Relaxed structures from a DFT study of the etch step (*Si)(*SiH)2SiH + HF(g) → (*SiH)2SiHF + *SiH (HF breaking the Si-Si back bond) on Si(110), with one H on each top Si atom

They can include metastable forms, forms that only their symmetry keeps from distorting, and reference structures, such as a clean host or a free molecule. Many lattices were held, and may come from another functional. Learned potentials proposed many of the starting structures, and made any amorphous part.

A slab (1 F, 25 H and 60 Si atoms), relaxed in r2SCAN+rVV10 with the first 24 atoms held:
86
Lattice="11.531 0 0 0 10.8715 0 0 0 25" pbc="T T F"
H 0 0.874 6
H 3.844 0.874 6
H 7.687 0.874 6
H 1.922 3.203 6
H 5.766 3.203 6
H 9.609 3.203 6
H 0 6.309 6
H 3.844 6.309 6
H 7.687 6.309 6
H 1.922 8.639 6
H 5.766 8.639 6
H 9.609 8.639 6
Si 0 0 7.214
Si 3.844 0 7.214
Si 7.687 0 7.214
Si 1.922 4.077 7.214
Si 5.766 4.077 7.214
Si 9.609 4.077 7.214
Si 0 5.436 7.214
Si 3.844 5.436 7.214
Si 7.687 5.436 7.214
Si 1.922 9.513 7.214
Si 5.766 9.513 7.214
Si 9.609 9.513 7.214
Si 0 1.36 9.127
Si 3.843 1.36 9.125
Si 7.687 1.359 9.126
Si 1.921 2.718 9.127
Si 5.765 2.717 9.126
Si 9.609 2.718 9.127
Si 0 6.795 9.126
Si 3.844 6.795 9.127
Si 7.687 6.795 9.127
Si 1.921 8.153 9.127
Si 5.765 8.154 9.127
Si 9.609 8.153 9.127
Si -0.001 -0.001 11.044
Si 1.921 4.077 11.045
Si 5.765 4.077 11.043
Si 9.608 4.077 11.045
Si -0.001 5.435 11.043
Si 3.843 5.436 11.045
Si 7.686 5.436 11.045
Si 1.921 9.511 11.044
Si 5.765 9.513 11.046
Si 9.609 9.511 11.044
Si 3.843 10.87 11.04
Si 7.687 10.87 11.041
Si -0.001 1.357 12.963
Si 3.839 1.355 12.958
Si 7.69 1.354 12.96
Si 1.92 2.717 12.962
Si 5.765 2.708 12.956
Si 9.609 2.716 12.962
Si -0.001 6.793 12.962
Si 3.846 6.798 12.962
Si 7.684 6.798 12.962
Si 1.92 8.152 12.963
Si 5.765 8.162 12.971
Si 9.609 8.152 12.963
Si 5.764 4.094 14.85
Si 1.919 4.082 14.871
Si 9.61 4.082 14.872
Si -0.001 5.426 14.871
Si 3.837 5.428 14.87
Si 7.692 5.428 14.871
Si 1.919 9.519 14.871
Si 5.763 9.53 14.886
Si 9.609 9.519 14.872
Si 3.837 10.865 14.87
Si 7.69 10.864 14.872
Si 11.53 10.862 14.872
H -0.001 0.864 16.084
H 3.813 0.88 16.071
H 7.711 0.878 16.074
H 1.924 3.212 16.086
H 5.763 3.229 16.078
H 9.606 3.212 16.087
H -0.001 6.298 16.084
H 3.85 6.295 16.087
H 7.679 6.295 16.087
H 1.922 8.647 16.084
H 9.61 8.645 16.083
H 5.763 8.654 16.095
H 5.739 1.852 17.29
F 5.73 1.239 17.986

A slab (1 F, 25 H and 60 Si atoms), relaxed in r2SCAN+rVV10 with the first 24 atoms held:
86
Lattice="11.531 0 0 0 10.8715 0 0 0 25" pbc="T T F"
H 0 0.874 6
H 3.844 0.874 6
H 7.687 0.874 6
H 1.922 3.203 6
H 5.766 3.203 6
H 9.609 3.203 6
H 0 6.309 6
H 3.844 6.309 6
H 7.687 6.309 6
H 1.922 8.639 6
H 5.766 8.639 6
H 9.609 8.639 6
Si 0 0 7.214
Si 3.844 0 7.214
Si 7.687 0 7.214
Si 1.922 4.077 7.214
Si 5.766 4.077 7.214
Si 9.609 4.077 7.214
Si 0 5.436 7.214
Si 3.844 5.436 7.214
Si 7.687 5.436 7.214
Si 1.922 9.513 7.214
Si 5.766 9.513 7.214
Si 9.609 9.513 7.214
Si 0 1.359 9.127
Si 3.844 1.361 9.124
Si 7.688 1.36 9.125
Si 1.921 2.718 9.127
Si 5.766 2.718 9.126
Si 9.609 2.718 9.127
Si -0.001 6.795 9.126
Si 3.844 6.795 9.127
Si 7.687 6.795 9.126
Si 1.921 8.152 9.127
Si 5.765 8.153 9.126
Si 9.609 8.153 9.127
Si 7.688 -0.001 11.041
Si 1.921 4.079 11.043
Si 5.766 4.079 11.043
Si 9.608 4.077 11.045
Si 3.844 5.437 11.045
Si 7.687 5.437 11.045
Si 11.53 5.436 11.043
Si 1.921 9.512 11.044
Si 5.766 9.513 11.043
Si 9.609 9.511 11.045
Si -0.001 10.87 11.044
Si 3.843 10.869 11.037
Si 3.844 1.368 12.945
Si 7.689 1.355 12.96
Si 11.529 1.359 12.961
Si 1.918 2.719 12.961
Si 5.77 2.718 12.959
Si 9.608 2.718 12.962
Si 3.846 6.796 12.965
Si 7.685 6.795 12.966
Si 11.529 6.793 12.963
Si 1.921 8.149 12.961
Si 5.766 8.16 12.965
Si 9.609 8.153 12.965
Si 3.838 10.847 14.832
Si 7.692 0.001 14.877
Si 1.921 4.085 14.87
Si 5.765 4.081 14.871
Si 9.608 4.083 14.872
Si 3.845 5.425 14.872
Si 7.686 5.425 14.874
Si 11.53 5.425 14.871
Si 1.911 9.517 14.869
Si 5.775 9.523 14.882
Si 9.606 9.521 14.874
Si 11.526 10.865 14.872
H 3.796 0.885 16.036
H 0.003 0.866 16.085
H 7.703 0.884 16.079
H 1.922 3.21 16.082
H 5.764 3.202 16.081
H 9.611 3.21 16.084
H 0.001 6.298 16.084
H 3.846 6.295 16.087
H 7.683 6.296 16.087
H 5.753 8.65 16.092
H 9.609 8.65 16.087
H 1.93 8.652 16.087
H 4.939 0.641 17.244
F 5.588 0.395 17.865

A slab (1 F, 25 H and 60 Si atoms), relaxed in r2SCAN+rVV10 with the first 24 atoms held:
86
Lattice="11.531 0 0 0 10.8715 0 0 0 25" pbc="T T F"
H 0 0.874 6
H 3.844 0.874 6
H 7.687 0.874 6
H 1.922 3.203 6
H 5.766 3.203 6
H 9.609 3.203 6
H 0 6.31 6
H 3.844 6.31 6
H 7.687 6.31 6
H 1.922 8.639 6
H 5.766 8.639 6
H 9.609 8.639 6
Si 0 0 7.214
Si 3.844 0 7.214
Si 7.687 0 7.214
Si 1.922 4.077 7.214
Si 5.766 4.077 7.214
Si 9.609 4.077 7.214
Si 0 5.436 7.214
Si 3.844 5.436 7.214
Si 7.687 5.436 7.214
Si 1.922 9.513 7.214
Si 5.766 9.513 7.214
Si 9.609 9.513 7.214
Si 0 1.36 9.128
Si 3.84 1.357 9.125
Si 7.691 1.357 9.126
Si 1.921 2.72 9.129
Si 5.765 2.707 9.106
Si 9.61 2.72 9.129
Si 0 6.793 9.128
Si 3.842 6.797 9.132
Si 7.689 6.797 9.131
Si 1.918 8.155 9.129
Si 5.765 8.151 9.124
Si 9.613 8.155 9.129
Si 1.923 4.082 11.047
Si 5.765 4.077 11
Si 9.607 4.082 11.046
Si 7.684 5.435 11.05
Si 5.766 9.512 11.039
Si 3.839 10.862 11.039
Si 7.693 10.862 11.039
Si 0 0.011 11.054
Si 0 5.438 11.052
Si 3.846 5.434 11.051
Si 1.915 9.509 11.051
Si 9.617 9.509 11.05
Si 5.765 2.672 12.864
Si 3.836 1.344 12.957
Si 7.694 1.344 12.957
Si -0.001 1.391 12.965
Si 1.938 2.73 12.968
Si 9.592 2.731 12.968
Si -0.001 6.788 12.979
Si 3.857 6.79 12.976
Si 7.673 6.789 12.975
Si 1.925 8.147 12.971
Si 9.605 8.147 12.971
Si 5.765 8.162 12.959
H 5.765 3.6 14.03
Si -0.001 0.013 14.858
Si 1.954 4.081 14.89
Si 9.577 4.082 14.891
Si 0 5.399 14.879
Si 1.914 9.537 14.868
Si 5.765 9.52 14.873
Si 9.616 9.537 14.869
Si 3.845 10.866 14.879
Si 7.684 10.865 14.879
Si 3.74 5.617 15.017
Si 7.79 5.618 15.017
Si 5.766 4.937 16.043
H 3.248 6.66 15.973
H 8.283 6.661 15.971
H 3.849 0.878 16.082
H 7.679 0.878 16.082
H 11.529 0.873 16.08
H 1.942 3.2 16.096
H 9.588 3.201 16.096
H 0.001 6.271 16.093
H 5.765 8.629 16.076
H 1.882 8.694 16.1
H 9.649 8.695 16.1
F 5.767 3.357 16.381
H 5.766 5.601 17.378
